Relaxed surfaces of SrCsRuIr3Si2As2 (Pmm2)

Miller indices refer to the conventional cell with roughly a = 4.1 Å, b = 4.1 Å, c = 12.5 Å. A slab's termination, or an adsorbate's site, needn't be the most stable one. Unless it was free, the lattice is the bulk crystal's, which may come from another functional.

A (001) slab (4 As, 2 Cs, 6 Ir, 2 Ru, 4 Si and 2 Sr atoms), relaxed in r2SCAN with the first 6 atoms held:
20
Lattice="5.8109 0 0 0.0057 5.8109 0 0 0 28.9422" pbc="T T F"
Si 2.905 0 13.051
Si 0.003 2.905 13.051
Sr 0 0 14.508
Sr 2.908 2.905 14.508
Si 2.905 0 15.957
Si 0.003 2.905 15.957
Cs 0.003 2.905 8.489
As 0 0 10.483
As 2.908 2.905 10.483
Ir 1.456 1.451 11.859
Ir 4.358 1.452 11.86
Ir 1.458 4.359 11.86
Ir 4.361 4.36 11.859
Ir 1.452 1.455 17.095
Ru 4.364 1.458 17.121
Ru 1.452 4.353 17.121
Ir 4.365 4.356 17.095
As 0 0 18.405
As 2.908 2.905 18.405
Cs 2.905 0 20.454

A (112) slab (8 As, 4 Cs, 12 Ir, 4 Ru, 8 Si and 4 Sr atoms), relaxed in r2SCAN with the first 18 atoms held:
40
Lattice="5.8109 0 0 0.0057 13.8411 0 0 0 26.2409" pbc="T T F"
Si 2.905 10.104 11.217
Ir 1.448 0.545 11.598
Ru 4.354 0.567 11.608
Cs 5.808 4.472 11.814
Sr 5.811 11.427 11.829
Ir 1.451 8.41 12.035
Ir 4.357 8.409 12.034
Si 2.905 12.742 12.437
As 2.903 6.555 12.777
As 5.805 1.12 13.464
Si 5.808 8.884 13.854
Ru 1.451 13.188 14.245
Ir 4.357 13.167 14.235
Cs 2.9 3.253 14.451
Sr 2.903 10.207 14.466
Ir 1.448 7.19 14.671
Ir 4.354 7.191 14.672
Si 5.808 11.522 15.075
As 0.045 3.261 8.091
Cs 2.926 5.785 8.545
Si 0.005 11.462 8.749
Sr 2.922 12.768 8.712
Ru 1.533 1.754 9.076
Ir 4.34 1.783 9.078
Ir 1.444 9.841 9.492
Ir 4.369 9.838 9.491
Si 5.81 0.1 9.766
As 5.812 7.966 10.059
As 2.91 2.408 10.88
As 5.811 5.309 15.465
As 2.906 13.592 16.183
Si 2.91 7.716 16.508
Ir 1.455 11.747 16.799
Ru 4.408 11.819 16.828
Ir 1.476 5.99 17.186
Ir 4.343 5.993 17.188
Sr 0.025 8.821 17.61
Si 2.963 10.179 17.557
Cs 0.011 1.97 17.703
As 2.911 4.511 18.289

A (113) slab (10 As, 5 Cs, 15 Ir, 5 Ru, 10 Si and 5 Sr atoms), relaxed in r2SCAN with the first 16 atoms held:
50
Lattice="5.8109 0 0 -2.897 15.29 0 0 0 27.9316" pbc="T T F"
Si 2.9 8.222 12.234
Cs -0.003 13.818 12.58
Si -0.008 4.178 12.964
Ir 1.443 2.368 13.476
Ir 4.348 2.368 13.477
As -0.006 10.23 13.628
Sr 2.897 5.375 13.795
As -0.011 0.413 13.888
Ir -1.46 8.33 14.077
Ru 1.446 8.35 14.091
Si -0.008 6.565 14.621
Cs 2.9 12.161 14.967
Si 2.894 2.521 15.351
Ir 1.44 0.712 15.864
Ir 4.345 0.711 15.864
As 2.897 8.574 16.015
Si -0.001 7.657 8.444
Sr 2.915 8.953 8.467
As 0.046 13.257 8.701
Ir 1.466 5.968 8.926
Ir 4.338 5.965 8.925
As -0.002 4.039 9.094
Ir -1.469 11.636 9.425
Ru 1.535 11.609 9.414
Cs 0.019 0.291 9.482
Si -0.002 9.849 9.784
Si 2.902 6 10.72
Ir 1.451 4.095 11.105
Ir 4.351 4.095 11.102
As 2.91 11.921 11.31
As 2.9 2.155 11.505
Sr -0.004 7.071 11.471
Ru -1.444 9.982 11.688
Ir 1.432 9.966 11.669
Sr -0.01 3.692 16.144
As 0 14.009 16.294
Ir 1.444 6.623 16.477
Ru 4.334 6.641 16.488
Si 2.891 4.76 16.881
Cs -0.002 10.474 17.621
Si -0.008 0.859 17.754
Ir -1.471 14.332 18.118
Ir 1.476 14.329 18.117
As -0.019 6.662 18.443
Ir 4.336 4.716 18.674
Ru 1.485 4.78 18.704
Sr 2.915 1.724 19.009
As 2.911 12.684 18.97
Si 0.04 3.053 19.183
Cs 2.901 7.391 20.48

A (100) slab (6 As, 3 Cs, 9 Ir, 3 Ru, 6 Si and 3 Sr atoms), relaxed in r2SCAN with the first 10 atoms held:
30
Lattice="4.107 0 0 0 12.5622 0 0 0 26.6574" pbc="T T F"
Si 2.053 1.477 12.301
Ir 0 2.617 12.301
Cs 2.053 6.272 12.301
Ir 0 9.938 12.301
Si 2.053 11.133 12.301
Sr 0 0.028 14.356
Ru 2.053 2.64 14.356
As 0 3.922 14.356
As 0 8.566 14.356
Ir 2.053 9.939 14.356
Cs 2.053 6.279 8.01
Si 2.053 1.303 8.121
Si 2.053 11.209 8.123
Ir 0 2.406 8.283
Ir 0 10.121 8.37
Sr 0 0.019 10.191
Ru 2.053 2.583 10.217
As 0 3.863 10.188
As 0 8.597 10.238
Ir 2.053 9.946 10.263
Si 2.053 11.236 16.328
Si 2.053 1.362 16.354
Ir 0 2.538 16.414
Ir 0 10.032 16.356
Cs 2.053 6.333 17.008
Ir 2.053 10.088 18.292
Ru 2.053 2.436 18.396
As 0 3.532 18.661
As 0 9.131 18.813
Sr 0 12.428 18.861

A (113) slab (10 As, 5 Cs, 15 Ir, 5 Ru, 10 Si and 5 Sr atoms), relaxed in r2SCAN with the first 16 atoms held:
50
Lattice="5.8109 0 0 -2.897 15.29 0 0 0 27.9692" pbc="T T F"
As -0.006 3.725 11.885
Ir -1.454 11.643 12.074
Ru 1.451 11.662 12.088
Si -0.003 9.878 12.618
Cs -0.008 0.184 12.964
Si 2.9 5.834 13.348
Ir 1.446 4.025 13.861
Ir 4.351 4.024 13.86
As 2.903 11.887 14.012
Sr -0.006 7.031 14.179
As 2.897 2.069 14.272
Ru -1.457 10.006 14.475
Ir 1.448 9.986 14.461
Si 2.9 8.222 15.005
Cs -0.003 13.818 15.351
Si -0.008 4.178 15.735
Cs 0.001 4.655 7.71
Si 2.91 9.32 8.826
Sr 0.015 10.63 8.954
As 2.958 14.974 9.069
Ir 1.451 7.613 9.305
Ir 4.363 7.617 9.306
As 2.907 5.659 9.492
Ru -1.386 13.302 9.809
Ir 1.465 13.332 9.819
Si 2.908 11.54 10.196
Cs 2.915 1.848 10.36
Si 0.001 7.609 11.1
Ir 1.44 5.71 11.488
Ir 4.368 5.711 11.491
As 0.01 13.605 11.682
Sr 2.906 8.726 11.868
Ir 1.451 2.388 16.214
Ir 4.35 2.385 16.211
As -0.011 10.094 16.413
Sr 2.898 5.342 16.528
As 0 0.392 16.655
Ir -1.463 8.2 16.857
Ru 1.439 8.224 16.872
Si -0.01 6.33 17.246
Si 2.909 2.543 18.114
Cs 2.914 12.018 18.445
Ir 1.481 0.723 18.47
Ir 4.338 0.726 18.472
As 2.895 8.24 18.836
Ir 1.405 6.343 19.055
Ru 4.448 6.414 19.097
As 0.015 14.38 19.331
Sr 0.021 3.332 19.503
Si 2.957 4.706 19.542

A (010) slab (6 As, 3 Cs, 9 Ir, 3 Ru, 6 Si and 3 Sr atoms), relaxed in r2SCAN with the first 10 atoms held:
30
Lattice="4.111 0 0 0 12.5622 0 0 0 26.6474" pbc="T T F"
Ir 2.055 2.625 12.297
As 0 3.996 12.297
As 0 8.64 12.297
Ir 2.055 9.945 12.297
Sr 0 12.535 12.297
Si 2.055 1.429 14.35
Ir 0 2.624 14.35
Cs 2.055 6.29 14.35
Ru 0 9.922 14.35
Si 2.055 11.086 14.35
Sr 0 0.048 7.732
As 0 3.385 7.834
As 0 9.147 7.888
Ir 2.055 10.187 8.295
Ir 2.055 2.434 8.359
Cs 2.055 6.272 9.507
Si 2.055 1.316 10.333
Ir 0 2.528 10.296
Ru 0 10.012 10.253
Si 2.055 11.224 10.319
Ir 2.055 2.614 16.384
As 0 3.959 16.417
Ir 2.055 10.007 16.439
As 0 8.715 16.48
Sr 0 12.536 16.451
Ir 0 2.418 18.273
Ru 0 10.093 18.409
Si 2.055 1.347 18.529
Si 2.055 11.258 18.485
Cs 2.055 6.154 18.652

A (102) slab (12 As, 6 Cs, 18 Ir, 6 Ru, 12 Si and 6 Sr atoms), relaxed in r2SCAN with the first 22 atoms held:
60
Lattice="8.2139 0 0 0 15.0136 0 0 0 26.6992" pbc="T T F"
Sr 0 12.786 11.63
Sr 4.107 12.786 11.63
Ir 0 9.441 11.897
Ir 4.107 9.441 11.897
Si 2.053 10.441 12.552
Si 6.16 10.441 12.552
As 0 7.167 12.866
As 4.107 7.167 12.866
Ru 2.053 14.972 13.061
Ru 6.16 14.972 13.061
Cs 2.053 4.122 13.329
Cs 6.16 4.122 13.329
Ir 2.053 8.316 13.617
Ir 6.16 8.316 13.617
As 0 1.03 13.762
As 4.107 1.03 13.762
Si 2.053 12.872 14.143
Si 6.16 12.872 14.143
Ir 0 13.826 14.767
Ir 4.107 13.826 14.767
Sr 0 10.534 15.069
Sr 4.107 10.534 15.069
Sr 0 0.171 8.059
Ir 4.107 11.885 8.793
Ir 0 11.981 8.784
Si 2.085 12.912 9.17
Si 6.129 12.912 9.17
As 0 9.601 9.407
As 4.107 9.561 9.421
Ru 1.992 2.147 9.67
Ru 6.222 2.147 9.67
Cs 2.052 6.497 9.781
Cs 6.162 6.497 9.781
As 4.107 3.157 9.97
As 0 3.257 10.226
Ir 2.044 10.631 10.215
Ir 6.17 10.631 10.215
Si 2.072 0.059 10.686
Si 6.142 0.059 10.686
Ir 0 1.055 11.342
Ir 4.107 1.109 11.314
Ir 0 7.157 15.292
Ir 4.107 7.232 15.289
Si 2.029 8.214 15.986
Si 6.184 8.214 15.986
As 0 5.011 16.528
Ru 2.06 12.567 16.472
Ru 6.154 12.567 16.472
Ir 2.089 6.07 16.832
Ir 6.125 6.07 16.832
Cs 2.05 1.712 16.871
Cs 6.164 1.712 16.871
As 4.107 4.97 17.094
As 0 13.583 17.218
As 4.107 13.559 17.228
Si 2.03 10.313 17.504
Si 6.184 10.313 17.504
Ir 4.107 11.221 17.951
Ir 0 11.305 17.955
Sr 4.107 7.901 18.558

A (011) slab (6 As, 3 Cs, 9 Ir, 3 Ru, 6 Si and 3 Sr atoms), relaxed in r2SCAN with the first 10 atoms held:
30
Lattice="4.111 0 0 0 13.2165 0 0 0 27.1879" pbc="T T F"
Si 2.055 0.511 12.094
As 0 6.351 12.345
Ru 0 12.621 12.455
Ir 2.055 5.047 12.771
Sr 0 2.526 13.595
Cs 2.055 9.17 13.584
Ir 2.055 0.065 14.4
Ir 0 5.684 14.723
As 0 12.041 14.805
Si 2.055 4.549 15.094
Si 2.055 12.076 8.119
As 0 4.488 8.293
Ru 0 11.313 8.664
Ir 2.055 3.731 9.076
Cs 2.055 7.644 9.222
Sr 0 1.288 9.261
Ir 2.055 11.99 10.496
Ir 0 4.342 10.904
As 0 10.733 10.963
Si 2.055 3.194 11.286
Si 2.055 1.859 15.933
As 0 7.669 16.142
Ru 0 0.741 16.333
Ir 2.055 6.412 16.563
Sr 0 3.788 17.934
Cs 2.055 10.602 17.9
Ir 2.055 1.403 18.163
Ir 0 6.774 18.384
As 0 0.534 18.856
Si 2.055 6.615 19.166

A (012) slab (12 As, 6 Cs, 18 Ir, 6 Ru, 12 Si and 6 Sr atoms), relaxed in r2SCAN with the first 22 atoms held:
60
Lattice="8.2219 0 0 0 15.0093 0 0 0 26.6921" pbc="T T F"
Sr 0 2.224 11.627
Sr 4.111 2.224 11.627
Ir 0 5.567 11.895
Ir 4.111 5.567 11.895
Si 2.055 4.568 12.549
Si 6.166 4.568 12.549
As 0 7.84 12.863
As 4.111 7.84 12.863
Ir 2.055 0.057 13.044
Ir 6.166 0.057 13.044
Cs 2.055 10.884 13.326
Cs 6.166 10.884 13.326
Ir 2.055 6.692 13.613
Ir 6.166 6.692 13.613
As 0 13.974 13.758
As 4.111 13.974 13.758
Si 2.055 2.135 14.139
Si 6.166 2.135 14.139
Ru 0 1.161 14.776
Ru 4.111 1.161 14.776
Sr 0 4.472 15.065
Sr 4.111 4.472 15.065
Sr 0 14.677 8.111
Ir 0 3.017 8.775
Ir 4.111 3.116 8.787
Si 2.084 2.084 9.166
Si 6.138 2.084 9.166
As 0 5.388 9.404
As 4.111 5.433 9.424
Ir 2.033 12.866 9.718
Ir 6.189 12.866 9.718
Cs 2.053 8.554 9.76
Cs 6.169 8.554 9.76
As 4.111 11.796 10.012
As 0 11.755 10.104
Ir 2.045 4.365 10.214
Ir 6.177 4.365 10.214
Si 2.079 14.953 10.683
Si 6.142 14.953 10.683
Ru 0 13.913 11.362
Ru 4.111 13.889 11.353
Ir 0 7.841 15.289
Ir 4.111 7.768 15.285
Si 2.03 6.785 15.976
Si 6.192 6.785 15.976
Ir 2.063 2.464 16.462
Ir 6.159 2.464 16.462
As 0 9.983 16.568
Ir 2.084 8.916 16.838
Ir 6.138 8.916 16.838
Cs 2.052 13.247 16.853
Cs 6.17 13.247 16.853
As 4.111 10.025 17.003
As 0 1.434 17.201
As 4.111 1.424 17.208
Si 2.052 4.662 17.485
Si 6.17 4.662 17.485
Ru 0 3.65 18.04
Ru 4.111 3.691 18.021
Sr 4.111 7.133 18.529

A (201) slab (12 As, 6 Cs, 18 Ir, 6 Ru, 12 Si and 6 Sr atoms), relaxed in r2SCAN with the first 22 atoms held:
60
Lattice="4.107 0 0 0 25.4586 0 0 0 28.1805" pbc="T T F"
Cs 2.053 18.255 11.877
As 0 7.79 12.247
Ir 2.053 9.144 12.469
Ir 0 21.873 12.468
Si 2.053 23.052 12.661
Sr 0 11.761 12.897
Si 2.053 0.462 13.131
Ir 0 1.587 13.315
Ru 2.053 14.339 13.319
As 0 15.604 13.526
Cs 2.053 5.194 13.905
As 0 20.187 14.276
Ir 0 8.811 14.497
Ir 2.053 21.542 14.497
Si 2.053 9.991 14.69
Sr 0 24.158 14.925
Si 2.053 12.859 15.159
Ru 2.053 1.278 15.347
Ir 0 13.984 15.343
As 0 2.543 15.554
Cs 2.053 17.591 15.934
As 0 7.126 16.304
As 0 9.045 7.942
Sr 0 12.321 8.436
Ir 2.053 9.91 8.608
Ir 0 22.816 8.611
Si 2.053 23.928 8.565
Si 2.053 1 8.998
Ir 0 2.069 9.313
Cs 2.053 6.036 9.348
Ru 2.053 14.821 9.314
As 0 15.957 9.267
As 0 20.997 10.171
Ir 2.053 22.294 10.448
Ir 0 9.553 10.508
Si 2.053 10.738 10.729
Sr 0 24.86 10.832
Si 2.053 13.402 11.136
Ru 2.053 1.913 11.268
Ir 0 14.571 11.277
As 0 3.164 11.436
Ir 2.053 8.477 16.498
Ir 0 21.266 16.494
Si 2.053 22.449 16.671
Sr 0 11.069 17.006
Si 2.053 25.155 17.124
Ir 0 0.847 17.368
Ru 2.053 13.611 17.391
As 0 14.88 17.618
Cs 2.053 4.422 18.34
Ir 0 8.342 18.39
Ir 2.053 20.921 18.392
Si 2.053 9.376 18.81
As 0 19.888 18.751
Ru 2.053 0.414 19.311
Si 2.053 12.014 19.256
Ir 0 13.128 19.263
Sr 0 23.232 19.275
As 0 1.466 19.751
Cs 2.053 16.772 19.997

A (223) slab (16 As, 8 Cs, 24 Ir, 8 Ru, 16 Si and 8 Sr atoms), relaxed in r2SCAN with the first 33 atoms held:
80
Lattice="5.8109 0 0 -2.897 26.5935 0 0 0 27.8911" pbc="T T F"
Ir 1.446 7.009 11.916
Ir 4.351 7.008 11.916
Si 2.9 11.359 11.887
Cs -0.008 3.068 12.087
Si -0.003 21.434 12.307
Ir -1.454 25.733 12.261
Ru 1.451 25.755 12.269
As -0.006 13.669 12.689
As 2.897 5.236 12.839
Sr 2.903 22.81 12.785
Ir -1.457 19.829 13.289
Ir 1.448 19.828 13.288
Si -0.003 24.179 13.26
Cs 2.9 15.889 13.459
Ru 1.446 11.982 13.641
Ir 4.351 11.96 13.634
Si -0.008 7.661 13.68
As 2.903 26.489 14.061
Sr 2.897 9.038 14.158
As -0.006 18.057 14.211
Si -0.008 10.406 14.632
Ir 1.443 6.056 14.661
Ir 4.348 6.056 14.661
Cs 2.894 2.116 14.832
Ru -1.457 24.803 15.014
Ir 1.448 24.78 15.006
Si 2.9 20.481 15.052
As 2.897 12.716 15.434
Sr -0.006 21.858 15.53
As -0.011 4.284 15.584
Ir -1.46 18.876 16.033
Ir 1.446 18.877 16.033
Si 2.9 23.227 16.005
Sr 2.894 11.067 8.424
As 0.038 1.495 8.497
Si -0.006 9.749 8.458
Cs 2.915 4.086 8.757
Si -0.027 12.107 9.215
Ir 1.469 8.211 9.311
Ir 4.332 8.208 9.311
Ru 1.523 0.095 9.632
Ir 4.338 0.123 9.632
Sr 0.014 23.843 9.559
Si 2.907 22.537 9.715
As 2.917 14.414 9.805
As -0.006 6.385 9.992
Cs 0.006 17.009 10.153
Si 2.907 25.109 10.483
Ir -1.464 20.998 10.616
Ir 1.46 20.995 10.614
Ir 1.439 12.901 10.835
Ru 4.36 12.918 10.852
Si 2.902 8.72 11.035
As 2.904 0.922 11.361
As 2.903 19.188 11.367
Sr 0.002 9.954 11.529
Si 2.895 6.736 16.439
Ir 1.456 10.959 16.366
Ru 4.344 10.996 16.371
Cs -0.004 14.927 16.359
As -0.003 25.399 16.902
As 2.903 17.09 17.018
Ir 1.467 5.067 17.263
Ir 4.322 5.067 17.263
Si 2.893 9.31 17.285
Ir -1.454 23.626 17.698
Ru 1.5 23.7 17.72
Sr -0.018 7.806 17.759
Si 0.002 19.584 17.808
Cs 0 1.138 18.193
As 0.017 11.738 18.209
As 2.896 3.705 18.511
Si 0.054 22.14 18.607
Ir -1.431 17.94 18.663
Ir 1.435 17.943 18.664
Sr 2.928 20.794 18.797
Ir 4.241 10.137 18.949
Ru 1.567 10.127 18.977
Cs 2.921 13.938 19.567
As 0.004 16.593 19.926
